Relaxed structures from a DFT study of the CsCl-type RuAl(110) / 7.9 N atoms per nm² / CsCl-type RuAl(110) junction

They can include metastable forms and reference structures, such as a clean host or a free molecule. Learned potentials proposed many of the starting structures, and made any amorphous part.

The stack (50 Al, 5 N and 50 Ru atoms), relaxed in r2SCAN under constraints:
105
Lattice="7.3069 0 0 2.4356 8.6113 0 0 0 33" pbc="T T F"
Ru 3.653 0 6.5
Al 6.089 0.861 6.5
Ru 1.218 1.722 6.5
Al 3.653 2.583 6.5
Ru 6.089 3.445 6.5
Al 1.218 4.306 6.5
Ru 3.653 5.167 6.5
Al 6.089 6.028 6.5
Ru 8.525 6.889 6.5
Al 3.653 7.75 6.5
Ru 0 0 8.609
Al 2.436 0.861 8.609
Ru 4.871 1.722 8.609
Al 7.307 2.583 8.609
Ru 2.436 3.445 8.609
Al 4.871 4.306 8.609
Ru 7.307 5.167 8.609
Al 2.436 6.028 8.609
Ru 4.871 6.889 8.609
Al 7.307 7.75 8.609
Al 6.08 0.855 10.712
Ru 1.213 1.697 10.747
Al 3.671 2.56 10.714
Ru 6.099 3.43 10.709
Al 8.5 4.298 10.689
Ru 3.663 5.156 10.68
Al 6.091 6.019 10.706
Ru 8.506 6.905 10.687
Al 3.635 7.74 10.683
Ru 6.065 8.603 10.739
Al 2.31 5.915 12.622
Al 4.883 4.256 12.748
Ru 2.418 3.429 12.777
Ru 4.872 6.925 12.842
Al 7.306 7.775 12.829
Ru 0.03 0.027 12.866
Al 2.488 0.893 12.911
Ru 4.945 1.71 12.866
Al 7.332 2.62 12.895
Ru 7.271 5.212 12.873
N 3.12 6.98 13.927
Al 3.643 2.54 14.799
Ru 3.6 5.088 14.767
Al 6.036 6.076 14.932
Ru 6.15 3.574 15.035
Al 8.512 4.381 14.969
Ru 3.831 0.129 15.105
Al 6.254 1.025 15.091
Ru 1.307 1.865 15.092
Ru 8.646 7.046 15.067
Al 3.889 8 15.289
N 4.381 3.656 16.11
N 4.399 6.301 16.156
N 6.902 7.114 16.23
Al 2.673 6.213 17.078
Ru 2.638 3.746 17.233
Ru 0.266 0.335 17.342
Al 2.694 1.254 17.342
Ru 5.124 2.061 17.265
Al 7.538 2.912 17.28
Ru 7.568 5.491 17.289
Al 5.146 4.776 17.406
Al 7.682 8.233 17.526
Ru 5.301 7.388 17.585
N 3.37 7.273 18.432
Ru 6.383 3.894 19.446
Ru 4.05 0.49 19.549
Al 6.445 1.356 19.518
Ru 1.543 2.2 19.457
Al 3.968 3.034 19.469
Al 1.516 4.723 19.453
Ru 3.975 5.605 19.502
Ru 8.901 7.323 19.528
Al 6.486 6.469 19.597
Al 4.108 8.375 19.738
Al 2.786 1.365 21.649
Ru 5.229 2.201 21.638
Al 7.66 3.062 21.605
Ru 2.794 3.932 21.597
Al 5.242 4.769 21.63
Ru 7.68 5.63 21.628
Al 7.669 8.218 21.648
Ru 0.333 0.49 21.661
Al 2.802 6.508 21.68
Ru 5.241 7.349 21.671
Ru 4.008 0.47 23.738
Al 6.443 1.332 23.738
Ru 1.572 2.193 23.738
Al 4.008 3.054 23.738
Ru 6.443 3.915 23.738
Al 1.572 4.776 23.738
Ru 4.008 5.637 23.738
Al 6.443 6.498 23.738
Ru 8.879 7.359 23.738
Al 4.008 8.221 23.738
Ru 0.354 0.47 25.848
Al 2.79 1.332 25.848
Ru 5.225 2.193 25.848
Al 7.661 3.054 25.848
Ru 2.79 3.915 25.848
Al 5.225 4.776 25.848
Ru 7.661 5.637 25.848
Al 2.79 6.498 25.848
Ru 5.225 7.359 25.848
Al 7.661 8.221 25.848

The stack (50 Al, 5 N and 50 Ru atoms), relaxed in r2SCAN under constraints:
105
Lattice="7.3069 0 0 2.4356 8.6113 0 0 0 33" pbc="T T F"
Ru 3.653 0 6.5
Al 6.089 0.861 6.5
Ru 1.218 1.722 6.5
Al 3.653 2.583 6.5
Ru 6.089 3.445 6.5
Al 1.218 4.306 6.5
Ru 3.653 5.167 6.5
Al 6.089 6.028 6.5
Ru 8.525 6.889 6.5
Al 3.653 7.75 6.5
Ru 0 0 8.609
Al 2.436 0.861 8.609
Ru 4.871 1.722 8.609
Al 7.307 2.583 8.609
Ru 2.436 3.445 8.609
Al 4.871 4.306 8.609
Ru 7.307 5.167 8.609
Al 2.436 6.028 8.609
Ru 4.871 6.889 8.609
Al 7.307 7.75 8.609
Ru 3.652 0.002 10.716
Al 6.104 0.852 10.709
Ru 1.221 1.715 10.714
Al 3.655 2.584 10.689
Ru 6.087 3.441 10.706
Al 8.522 4.307 10.689
Ru 3.653 5.169 10.711
Al 6.074 6.038 10.712
Ru 8.519 6.89 10.711
Al 3.654 7.749 10.71
Al 2.43 0.863 12.835
Ru 4.867 1.709 12.809
Al 7.305 2.557 12.797
Ru 2.435 3.441 12.799
Al 4.875 4.323 12.8
Ru 7.298 5.162 12.807
Al 2.428 6.024 12.804
Al 7.29 7.731 12.804
Ru 4.859 6.912 12.871
Ru 2.451 8.589 12.864
Al 3.772 2.755 14.723
Al 8.484 4.248 14.733
Al 6.046 0.794 14.753
Al 6.025 5.936 14.797
Ru 6.143 3.46 15.047
Ru 3.647 5.231 15.048
Ru 8.522 6.933 15.049
Al 3.651 7.776 14.997
Ru 3.663 0.044 15.122
Ru 1.277 1.75 15.095
N 6.757 1.759 16.138
N 3.106 1.798 16.15
N 1.897 5.203 16.152
N 6.72 7.001 16.16
Al 4.902 4.323 17.056
Ru 4.941 1.833 17.247
Ru 2.516 3.548 17.233
Ru 0.093 0.123 17.269
Ru 7.427 5.222 17.306
Ru 4.938 7.002 17.283
Al 7.46 2.734 17.538
Al 2.572 6.281 17.496
Al 2.446 0.859 17.602
Al 7.484 7.946 17.588
N 5.599 5.302 18.459
Ru 3.804 0.207 19.532
Al 6.234 1.041 19.536
Ru 1.34 1.923 19.531
Al 3.764 2.742 19.496
Ru 6.213 3.631 19.481
Ru 3.813 5.34 19.468
Ru 8.718 7.065 19.536
Al 1.392 4.498 19.567
Al 3.8 7.961 19.583
Al 6.356 6.364 19.754
Ru 5.037 1.956 21.622
Ru 2.618 3.661 21.63
Ru 0.162 0.215 21.663
Al 2.596 1.078 21.671
Al 7.472 2.797 21.666
Al 5.046 4.53 21.694
Ru 7.488 5.359 21.679
Al 2.61 6.233 21.666
Ru 5.019 7.108 21.676
Al 7.481 7.977 21.686
Ru 3.817 0.209 23.763
Al 6.253 1.071 23.763
Ru 1.382 1.932 23.763
Al 3.817 2.793 23.763
Ru 6.253 3.654 23.763
Al 1.382 4.515 23.763
Ru 3.817 5.376 23.763
Al 6.253 6.237 23.763
Ru 8.688 7.099 23.763
Al 3.817 7.96 23.763
Ru 0.164 0.209 25.872
Al 2.599 1.071 25.872
Ru 5.035 1.932 25.872
Al 7.471 2.793 25.872
Ru 2.599 3.654 25.872
Al 5.035 4.515 25.872
Ru 7.471 5.376 25.872
Al 2.599 6.237 25.872
Ru 5.035 7.099 25.872
Al 7.471 7.96 25.872

The stack (50 Al, 5 N and 50 Ru atoms), relaxed in r2SCAN under constraints:
105
Lattice="7.3069 0 0 2.4356 8.6113 0 0 0 33" pbc="T T F"
Ru 3.653 0 6.5
Al 6.089 0.861 6.5
Ru 1.218 1.722 6.5
Al 3.653 2.583 6.5
Ru 6.089 3.445 6.5
Al 1.218 4.306 6.5
Ru 3.653 5.167 6.5
Al 6.089 6.028 6.5
Ru 8.525 6.889 6.5
Al 3.653 7.75 6.5
Ru 0 0 8.609
Al 2.436 0.861 8.609
Ru 4.871 1.722 8.609
Al 7.307 2.583 8.609
Ru 2.436 3.445 8.609
Al 4.871 4.306 8.609
Ru 7.307 5.167 8.609
Al 2.436 6.028 8.609
Ru 4.871 6.889 8.609
Al 7.307 7.75 8.609
Al 6.079 0.863 10.704
Ru 1.209 1.725 10.705
Al 3.64 2.586 10.715
Ru 6.086 3.446 10.716
Al 8.521 4.301 10.72
Ru 3.664 5.165 10.696
Al 6.107 6.013 10.715
Ru 8.527 6.885 10.694
Al 3.652 7.75 10.705
Ru 6.085 8.606 10.699
Al 2.421 0.89 12.788
Ru 4.857 1.732 12.809
Al 7.304 2.586 12.828
Al 4.87 4.316 12.836
Al 2.474 6.03 12.77
Ru 4.902 6.892 12.799
Al 7.318 7.751 12.8
Ru 9.726 8.608 12.808
Ru 2.435 3.47 12.858
Ru 7.338 5.174 12.866
Al 3.748 7.834 14.747
Al 6.066 0.882 14.859
Al 3.611 2.582 14.924
Al 6.095 5.984 14.922
Ru 6.123 8.588 14.937
Ru 1.18 1.669 15.008
Ru 6.054 3.414 14.959
Al 8.499 4.237 15.015
Ru 3.602 5.197 15.02
Ru 8.502 6.836 14.964
N 3.02 6.869 16.163
Al 2.453 0.824 16.973
Al 7.335 2.618 16.988
Al 4.894 4.227 16.952
Ru 7.341 7.758 17.005
Ru 4.741 1.612 17.077
Ru 4.898 6.651 17.138
Ru 2.399 3.311 17.225
Ru 7.228 5.053 17.237
Al 9.688 8.525 17.182
Al 2.265 5.751 17.422
N 3.978 8.422 18.247
N 6.729 1.441 18.297
N 4.241 3.21 18.341
N 6.551 6.714 18.354
Ru 3.553 4.901 19.427
Ru 8.319 6.638 19.448
Ru 5.934 8.379 19.449
Ru 1.14 1.52 19.521
Ru 6.046 3.185 19.471
Al 8.428 4.065 19.507
Al 5.887 0.522 19.685
Al 3.484 2.26 19.724
Al 3.426 7.386 19.697
Al 5.876 5.646 19.776
Al 2.264 0.567 21.711
Ru 4.719 1.417 21.673
Al 7.152 2.278 21.696
Ru 2.272 3.168 21.668
Al 4.713 3.993 21.711
Ru 7.172 4.856 21.671
Al 2.279 5.722 21.668
Ru 4.698 6.604 21.683
Al 7.13 7.443 21.706
Ru 9.572 8.306 21.675
Al 5.933 0.567 23.785
Ru 1.061 1.428 23.785
Al 3.497 2.289 23.785
Ru 5.933 3.15 23.785
Al 8.368 4.011 23.785
Ru 3.497 4.872 23.785
Al 5.933 5.733 23.785
Ru 8.368 6.594 23.785
Al 3.497 7.456 23.785
Ru 5.933 8.317 23.785
Al 2.279 0.567 25.894
Ru 4.715 1.428 25.894
Al 7.15 2.289 25.894
Ru 2.279 3.15 25.894
Al 4.715 4.011 25.894
Ru 7.15 4.872 25.894
Al 2.279 5.733 25.894
Ru 4.715 6.594 25.894
Al 7.15 7.456 25.894
Ru 9.586 8.317 25.894

The stack (50 Al, 5 N and 50 Ru atoms), relaxed in r2SCAN under constraints:
105
Lattice="7.3069 0 0 2.4356 8.6113 0 0 0 33" pbc="T T F"
Ru 3.653 0 6.5
Al 6.089 0.861 6.5
Ru 1.218 1.722 6.5
Al 3.653 2.583 6.5
Ru 6.089 3.445 6.5
Al 1.218 4.306 6.5
Ru 3.653 5.167 6.5
Al 6.089 6.028 6.5
Ru 8.525 6.889 6.5
Al 3.653 7.75 6.5
Ru 0 0 8.609
Al 2.436 0.861 8.609
Ru 4.871 1.722 8.609
Al 7.307 2.583 8.609
Ru 2.436 3.445 8.609
Al 4.871 4.306 8.609
Ru 7.307 5.167 8.609
Al 2.436 6.028 8.609
Ru 4.871 6.889 8.609
Al 7.307 7.75 8.609
Al 6.09 0.856 10.69
Ru 1.215 1.719 10.711
Al 3.652 2.586 10.685
Ru 6.092 3.444 10.705
Al 1.226 4.31 10.684
Ru 3.667 5.182 10.731
Al 6.081 6.037 10.714
Ru 8.521 6.891 10.709
Al 3.658 7.748 10.72
Ru 6.079 8.601 10.734
Ru 7.302 0.002 12.834
Al 2.413 0.894 12.824
Ru 4.859 1.705 12.797
Al 7.305 2.561 12.791
Ru 2.444 3.459 12.805
Al 4.899 4.302 12.805
Ru 7.304 5.154 12.801
Al 2.411 6.046 12.807
Al 7.318 7.717 12.823
Ru 4.873 6.903 12.909
Al 3.757 2.727 14.718
Al 8.498 4.232 14.736
Al 5.967 0.746 14.761
Ru 6.135 3.416 15.017
Ru 3.675 5.217 15.046
Al 6.328 5.828 14.956
Al 3.396 7.94 14.986
Ru 3.628 0.032 15.084
Ru 1.244 1.768 15.086
N 4.9 6.93 15.071
Ru 8.509 6.892 15.075
N 6.716 1.729 16.126
N 3.072 1.757 16.133
N 1.89 5.205 16.142
Al 4.911 4.235 17.053
Ru 4.913 1.762 17.201
Ru 2.514 3.503 17.191
Ru 7.388 5.207 17.245
Ru 4.945 6.908 17.212
Ru 0.051 0.091 17.255
Al 7.391 7.8 17.364
Al 2.403 0.777 17.546
Al 7.452 2.716 17.507
Al 2.541 6.26 17.495
N 5.589 5.296 18.392
Ru 6.17 3.567 19.434
Ru 3.777 5.275 19.426
Ru 3.773 0.129 19.453
Al 6.184 0.983 19.48
Ru 1.307 1.856 19.483
Al 3.729 2.679 19.452
Al 1.356 4.438 19.512
Ru 8.667 7.022 19.479
Al 3.764 7.891 19.53
Al 6.329 6.307 19.71
Ru 0.123 0.147 21.61
Al 2.563 1.005 21.605
Ru 4.993 1.878 21.573
Al 7.424 2.727 21.607
Ru 2.571 3.589 21.585
Al 5.001 4.457 21.632
Ru 7.448 5.29 21.629
Al 2.565 6.164 21.6
Ru 4.976 7.039 21.627
Al 7.438 7.91 21.63
Ru 3.776 0.14 23.709
Al 6.211 1.001 23.709
Ru 1.34 1.862 23.709
Al 3.776 2.724 23.709
Ru 6.211 3.585 23.709
Al 1.34 4.446 23.709
Ru 3.776 5.307 23.709
Al 6.211 6.168 23.709
Ru 8.647 7.029 23.709
Al 3.776 7.89 23.709
Ru 0.122 0.14 25.819
Al 2.558 1.001 25.819
Ru 4.994 1.862 25.819
Al 7.429 2.724 25.819
Ru 2.558 3.585 25.819
Al 4.994 4.446 25.819
Ru 7.429 5.307 25.819
Al 2.558 6.168 25.819
Ru 4.994 7.029 25.819
Al 7.429 7.89 25.819

The stack (49 Al, 5 N and 49 Ru atoms), relaxed in r2SCAN under constraints:
103
Lattice="7.3069 0 0 2.4356 8.6113 0 0 0 33" pbc="T T F"
Ru 3.653 0 6.5
Al 6.089 0.861 6.5
Ru 1.218 1.722 6.5
Al 3.653 2.583 6.5
Ru 6.089 3.445 6.5
Al 1.218 4.306 6.5
Ru 3.653 5.167 6.5
Al 6.089 6.028 6.5
Ru 8.525 6.889 6.5
Al 3.653 7.75 6.5
Ru 0 0 8.609
Al 2.436 0.861 8.609
Ru 4.871 1.722 8.609
Al 7.307 2.583 8.609
Ru 2.436 3.445 8.609
Al 4.871 4.306 8.609
Ru 7.307 5.167 8.609
Al 2.436 6.028 8.609
Ru 4.871 6.889 8.609
Al 7.307 7.75 8.609
Al 6.11 0.866 10.663
Ru 1.226 1.689 10.744
Al 3.642 2.598 10.681
Ru 6.089 3.456 10.691
Al 1.224 4.287 10.682
Ru 3.67 5.17 10.709
Al 6.093 6.038 10.7
Ru 8.507 6.917 10.732
Al 3.644 7.761 10.681
Ru 3.657 0 10.753
Ru 4.952 1.756 12.741
Al 7.391 2.68 12.71
Al 2.288 5.821 12.667
Al 4.844 4.276 12.813
Ru 7.252 5.173 12.836
Al 2.502 0.846 12.92
Ru 2.461 3.366 12.885
Ru 4.709 6.852 12.876
Al 7.196 7.724 12.898
Ru 2.457 8.521 12.956
N 6.629 1.522 14.045
N 3.982 0.5 14.125
N 3.067 6.965 14.058
Al 6.013 5.808 14.826
Al 3.575 2.439 15.029
Ru 6.042 3.342 15.005
Al 8.492 4.219 14.963
Ru 3.627 5.221 14.994
Ru 8.611 6.778 15.033
Ru 1.128 1.595 15.129
Al 5.52 0.579 15.237
N 6.745 6.942 16.046
N 4.048 8.582 16.07
Ru 4.837 7.059 17.046
Ru 2.415 3.506 17.103
Al 4.839 4.352 17.129
Ru 7.268 5.253 17.14
Ru 0.033 0.016 17.168
Al 7.314 2.661 17.234
Al 2.433 6.042 17.25
Ru 4.927 1.818 17.268
Al 2.576 1.072 17.395
Al 7.347 7.922 17.477
Al 3.659 2.725 19.342
Ru 6.13 3.583 19.309
Al 1.266 4.4 19.298
Ru 3.716 5.292 19.264
Ru 3.654 0.105 19.403
Al 6.119 0.968 19.387
Ru 1.218 1.825 19.351
Al 6.128 6.138 19.353
Ru 8.565 6.975 19.356
Al 3.673 7.851 19.356
Ru 2.452 3.555 21.439
Al 4.887 4.413 21.435
Ru 7.338 5.265 21.448
Al 2.482 6.116 21.445
Ru 7.332 0.094 21.461
Al 2.444 0.977 21.471
Ru 4.887 1.832 21.452
Al 7.315 2.687 21.452
Ru 4.9 6.993 21.455
Al 7.341 7.846 21.468
Ru 3.676 0.104 23.549
Al 6.112 0.965 23.549
Ru 1.241 1.826 23.549
Al 3.676 2.687 23.549
Ru 6.112 3.548 23.549
Al 8.548 4.409 23.549
Ru 3.676 5.271 23.549
Al 6.112 6.132 23.549
Ru 8.548 6.993 23.549
Al 3.676 7.854 23.549
Ru 7.33 0.104 25.658
Al 2.459 0.965 25.658
Ru 4.894 1.826 25.658
Al 7.33 2.687 25.658
Ru 2.459 3.548 25.658
Al 4.894 4.409 25.658
Ru 7.33 5.271 25.658
Al 2.459 6.132 25.658
Ru 4.894 6.993 25.658
Al 7.33 7.854 25.658

One of the parted halves (20 Al, 2 N and 20 Ru atoms), relaxed in r2SCAN with the first 20 atoms held:
42
Lattice="7.3069 0 0 2.4356 8.6113 0 0 0 33" pbc="T T F"
Ru 3.653 0 6.5
Al 6.089 0.861 6.5
Ru 1.218 1.722 6.5
Al 3.653 2.583 6.5
Ru 6.089 3.445 6.5
Al 1.218 4.306 6.5
Ru 3.653 5.167 6.5
Al 6.089 6.028 6.5
Ru 8.525 6.889 6.5
Al 3.653 7.75 6.5
Ru 0 0 8.609
Al 2.436 0.861 8.609
Ru 4.871 1.722 8.609
Al 7.307 2.583 8.609
Ru 2.436 3.445 8.609
Al 4.871 4.306 8.609
Ru 7.307 5.167 8.609
Al 2.436 6.028 8.609
Ru 4.871 6.889 8.609
Al 7.307 7.75 8.609
Al 1.219 4.307 10.634
Al 6.123 0.843 10.681
Ru 1.229 1.75 10.72
Al 3.646 2.572 10.674
Ru 6.087 3.451 10.724
Ru 3.657 5.162 10.724
Al 6.098 6.041 10.674
Ru 8.515 6.863 10.72
Al 3.621 7.77 10.681
Ru 3.654 0.001 10.762
Al 4.872 4.307 12.689
Ru 0.001 0.002 12.839
Al 2.325 0.794 12.794
Al 7.254 2.569 12.808
Al 2.491 6.045 12.807
Al 7.42 7.821 12.795
Ru 4.796 1.768 12.882
Ru 2.439 3.449 12.888
Ru 7.306 5.166 12.888
Ru 4.949 6.847 12.881
N 3.301 2.148 13.9
N 6.444 6.466 13.9

One of the parted halves (30 Al, 3 N and 30 Ru atoms), relaxed in r2SCAN with the first 20 atoms held:
63
Lattice="7.3069 0 0 2.4356 8.6113 0 0 0 33" pbc="T T F"
Ru 3.811 0.22 23.753
Al 6.246 1.081 23.753
Ru 1.375 1.942 23.753
Al 3.811 2.803 23.753
Ru 6.246 3.664 23.753
Al 1.375 4.526 23.753
Ru 3.811 5.387 23.753
Al 6.246 6.248 23.753
Ru 8.682 7.109 23.753
Al 3.811 7.97 23.753
Ru 0.157 0.22 25.863
Al 2.593 1.081 25.863
Ru 5.029 1.942 25.863
Al 7.464 2.803 25.863
Ru 2.593 3.664 25.863
Al 5.029 4.526 25.863
Ru 7.464 5.387 25.863
Al 2.593 6.248 25.863
Ru 5.029 7.109 25.863
Al 7.464 7.97 25.863
N 3.051 1.64 14.246
N 7.03 2.247 14.218
N 2.261 5.763 14.218
Ru 1.38 1.927 15.11
Ru 8.704 7.05 15.237
Ru 3.717 0.233 15.266
Al 6.16 0.923 15.324
Ru 6.336 3.612 15.262
Ru 3.782 5.441 15.256
Al 6.214 6.244 15.342
Al 3.917 2.946 15.354
Al 1.359 4.495 15.436
Al 3.806 7.948 15.493
Ru 0.159 0.245 17.39
Ru 5.035 1.94 17.361
Ru 2.587 3.644 17.38
Ru 7.467 5.401 17.407
Ru 5.027 7.097 17.437
Al 2.621 1.073 17.49
Al 7.445 2.817 17.49
Al 5.033 4.531 17.51
Al 2.59 6.249 17.474
Al 7.456 7.965 17.511
Al 6.247 1.085 19.527
Ru 1.379 1.946 19.538
Al 3.816 2.803 19.523
Al 1.367 4.525 19.531
Al 6.25 6.247 19.547
Al 3.813 7.976 19.543
Ru 3.816 0.231 19.564
Ru 6.245 3.659 19.558
Ru 3.797 5.382 19.556
Ru 8.693 7.111 19.556
Ru 0.156 0.224 21.653
Al 2.588 1.084 21.658
Ru 5.029 1.944 21.652
Al 7.469 2.801 21.656
Ru 2.595 3.663 21.652
Al 5.029 4.528 21.658
Ru 7.467 5.385 21.652
Al 2.593 6.248 21.663
Ru 5.027 7.111 21.652
Al 7.467 7.967 21.659

One of the parted halves (20 Al, 3 N and 20 Ru atoms), relaxed in r2SCAN with the first 20 atoms held:
43
Lattice="7.3069 0 0 2.4356 8.6113 0 0 0 33" pbc="T T F"
Ru 3.653 0 6.5
Al 6.089 0.861 6.5
Ru 1.218 1.722 6.5
Al 3.653 2.583 6.5
Ru 6.089 3.445 6.5
Al 1.218 4.306 6.5
Ru 3.653 5.167 6.5
Al 6.089 6.028 6.5
Ru 8.525 6.889 6.5
Al 3.653 7.75 6.5
Ru 0 0 8.609
Al 2.436 0.861 8.609
Ru 4.871 1.722 8.609
Al 7.307 2.583 8.609
Ru 2.436 3.445 8.609
Al 4.871 4.306 8.609
Ru 7.307 5.167 8.609
Al 2.436 6.028 8.609
Ru 4.871 6.889 8.609
Al 7.307 7.75 8.609
Al 1.229 4.316 10.645
Al 3.645 7.747 10.646
Al 6.11 0.85 10.655
Al 3.631 2.59 10.654
Ru 6.089 3.421 10.749
Ru 3.66 5.177 10.713
Al 6.094 6.029 10.67
Ru 8.519 6.879 10.732
Ru 3.656 0.018 10.754
Ru 1.217 1.729 10.771
Al 4.887 4.332 12.654
Al 7.327 7.788 12.708
Al 2.331 0.727 12.785
Al 7.401 2.746 12.813
Al 2.469 6.04 12.802
Ru 7.225 0.045 12.89
Ru 2.536 3.442 12.89
Ru 7.287 5.23 12.917
Ru 4.899 6.844 12.892
Ru 4.876 1.74 13.041
N 6.542 1.431 13.921
N 3.205 2.026 13.894
N 6.428 6.535 13.924

One of the parted halves (30 Al, 2 N and 30 Ru atoms), relaxed in r2SCAN with the first 20 atoms held:
62
Lattice="7.3069 0 0 2.4356 8.6113 0 0 0 33" pbc="T T F"
Ru 3.811 0.22 23.753
Al 6.246 1.081 23.753
Ru 1.375 1.942 23.753
Al 3.811 2.803 23.753
Ru 6.246 3.664 23.753
Al 1.375 4.526 23.753
Ru 3.811 5.387 23.753
Al 6.246 6.248 23.753
Ru 8.682 7.109 23.753
Al 3.811 7.97 23.753
Ru 0.157 0.22 25.863
Al 2.593 1.081 25.863
Ru 5.029 1.942 25.863
Al 7.464 2.803 25.863
Ru 2.593 3.664 25.863
Al 5.029 4.526 25.863
Ru 7.464 5.387 25.863
Al 2.593 6.248 25.863
Ru 5.029 7.109 25.863
Al 7.464 7.97 25.863
N 2.947 1.52 14.244
N 2.241 5.805 14.244
Ru 3.803 0.222 15.263
Al 6.299 1.088 15.338
Ru 1.45 1.891 15.266
Al 3.921 2.878 15.343
Ru 6.247 3.663 15.313
Al 1.268 4.448 15.343
Ru 3.738 5.434 15.265
Al 6.193 6.238 15.337
Ru 8.69 7.103 15.263
Al 3.811 7.968 15.464
Ru 0.157 0.216 17.425
Ru 5.018 1.912 17.418
Ru 2.594 3.663 17.368
Ru 7.476 5.416 17.417
Ru 5.03 7.111 17.425
Al 2.603 1.089 17.47
Al 7.429 2.822 17.464
Al 5.065 4.505 17.464
Al 2.585 6.237 17.469
Al 7.465 7.97 17.528
Al 6.247 1.079 19.537
Ru 1.376 1.947 19.538
Al 3.807 2.808 19.514
Al 1.379 4.52 19.514
Ru 3.811 5.381 19.539
Al 6.247 6.25 19.537
Al 3.812 7.97 19.548
Ru 3.803 0.229 19.571
Ru 6.246 3.665 19.559
Ru 8.692 7.1 19.57
Ru 5.028 1.944 21.649
Ru 2.593 3.665 21.649
Ru 7.466 5.385 21.648
Ru 0.157 0.22 21.655
Al 2.585 1.088 21.661
Al 7.469 2.801 21.658
Al 5.025 4.528 21.659
Al 2.601 6.242 21.662
Ru 5.029 7.109 21.655
Al 7.465 7.97 21.663

One of the parted halves (25 Al, 3 N and 25 Ru atoms), relaxed in r2SCAN with the first 20 atoms held:
53
Lattice="7.3069 0 0 2.4356 8.6113 0 0 0 33" pbc="T T F"
Ru 3.653 0 6.5
Al 6.089 0.861 6.5
Ru 1.218 1.722 6.5
Al 3.653 2.583 6.5
Ru 6.089 3.445 6.5
Al 1.218 4.306 6.5
Ru 3.653 5.167 6.5
Al 6.089 6.028 6.5
Ru 8.525 6.889 6.5
Al 3.653 7.75 6.5
Ru 0 0 8.609
Al 2.436 0.861 8.609
Ru 4.871 1.722 8.609
Al 7.307 2.583 8.609
Ru 2.436 3.445 8.609
Al 4.871 4.306 8.609
Ru 7.307 5.167 8.609
Al 2.436 6.028 8.609
Ru 4.871 6.889 8.609
Al 7.307 7.75 8.609
Al 6.078 0.861 10.713
Ru 1.206 1.714 10.705
Al 3.656 2.58 10.703
Ru 6.097 3.447 10.704
Al 1.22 4.307 10.699
Ru 3.657 5.173 10.7
Al 6.086 6.032 10.716
Ru 8.525 6.89 10.719
Al 3.658 7.744 10.72
Ru 6.086 8.603 10.704
Al 2.444 0.864 12.752
Ru 4.876 1.735 12.845
Al 7.302 2.584 12.788
Ru 2.428 3.433 12.816
Al 4.86 4.298 12.751
Al 2.466 6.021 12.772
Al 7.287 7.764 12.771
Ru 7.313 5.189 12.859
Ru 4.878 6.883 12.889
Ru 9.736 8.591 12.868
Al 6.076 0.832 14.818
Al 1.212 4.286 14.765
Al 3.619 2.579 14.913
Al 6.006 5.873 14.926
Al 3.764 7.895 14.894
Ru 1.188 1.778 15.002
Ru 6.108 3.392 15.024
Ru 3.559 5.177 14.996
Ru 6.184 8.56 15
Ru 8.535 6.875 15.149
N 6.974 2.106 16.036
N 2.9 6.592 16.009
N 6.877 7.189 16.038

One of the parted halves (25 Al, 2 N and 25 Ru atoms), relaxed in r2SCAN with the first 20 atoms held:
52
Lattice="7.3069 0 0 2.4356 8.6113 0 0 0 33" pbc="T T F"
Ru 3.811 0.22 23.753
Al 6.246 1.081 23.753
Ru 1.375 1.942 23.753
Al 3.811 2.803 23.753
Ru 6.246 3.664 23.753
Al 1.375 4.526 23.753
Ru 3.811 5.387 23.753
Al 6.246 6.248 23.753
Ru 8.682 7.109 23.753
Al 3.811 7.97 23.753
Ru 0.157 0.22 25.863
Al 2.593 1.081 25.863
Ru 5.029 1.942 25.863
Al 7.464 2.803 25.863
Ru 2.593 3.664 25.863
Al 5.029 4.526 25.863
Ru 7.464 5.387 25.863
Al 2.593 6.248 25.863
Ru 5.029 7.109 25.863
Al 7.464 7.97 25.863
N 6.602 1.517 16.357
N 5.887 5.807 16.358
Ru 0.148 0.214 17.371
Ru 5.103 1.891 17.372
Ru 2.591 3.662 17.421
Ru 7.386 5.433 17.372
Ru 5.035 7.11 17.371
Al 2.644 1.088 17.451
Al 7.574 2.875 17.461
Al 4.915 4.449 17.461
Al 2.538 6.235 17.451
Al 7.463 7.968 17.568
Ru 3.816 0.211 19.538
Ru 1.366 1.911 19.534
Ru 6.245 3.663 19.485
Ru 3.818 5.414 19.534
Ru 8.675 7.115 19.538
Al 6.258 1.095 19.574
Al 3.776 2.82 19.569
Al 1.408 4.505 19.569
Al 6.232 6.231 19.574
Al 3.81 7.968 19.63
Ru 5.027 1.946 21.647
Al 7.46 2.806 21.636
Al 5.031 4.521 21.636
Ru 7.464 5.381 21.648
Ru 0.15 0.226 21.672
Al 2.593 1.079 21.654
Ru 2.592 3.663 21.663
Al 2.591 6.248 21.654
Ru 5.035 7.101 21.672
Al 7.463 7.969 21.669

One of the parted halves (20 Al, 2 N and 20 Ru atoms), relaxed in r2SCAN with the first 20 atoms held:
42
Lattice="7.3069 0 0 2.4356 8.6113 0 0 0 33" pbc="T T F"
Ru 3.653 0 6.5
Al 6.089 0.861 6.5
Ru 1.218 1.722 6.5
Al 3.653 2.583 6.5
Ru 6.089 3.445 6.5
Al 1.218 4.306 6.5
Ru 3.653 5.167 6.5
Al 6.089 6.028 6.5
Ru 8.525 6.889 6.5
Al 3.653 7.75 6.5
Ru 0 0 8.609
Al 2.436 0.861 8.609
Ru 4.871 1.722 8.609
Al 7.307 2.583 8.609
Ru 2.436 3.445 8.609
Al 4.871 4.306 8.609
Ru 7.307 5.167 8.609
Al 2.436 6.028 8.609
Ru 4.871 6.889 8.609
Al 7.307 7.75 8.609
Al 8.52 4.298 10.639
Ru 3.652 0.002 10.748
Al 6.128 0.847 10.677
Ru 1.24 1.74 10.719
Al 3.654 2.579 10.678
Ru 6.086 3.448 10.73
Ru 3.649 5.165 10.742
Al 6.087 6.038 10.679
Ru 8.509 6.862 10.699
Al 3.614 7.762 10.685
Al 4.849 4.261 12.733
Al 7.381 7.785 12.724
Al 2.339 0.758 12.822
Al 7.285 2.546 12.764
Al 2.409 6.05 12.799
Ru 9.72 8.598 12.837
Ru 4.805 1.739 12.889
Ru 2.44 3.406 12.897
Ru 7.286 5.175 12.888
Ru 4.912 6.838 12.892
N 3.331 2.139 13.923
N 5.783 5.575 13.914
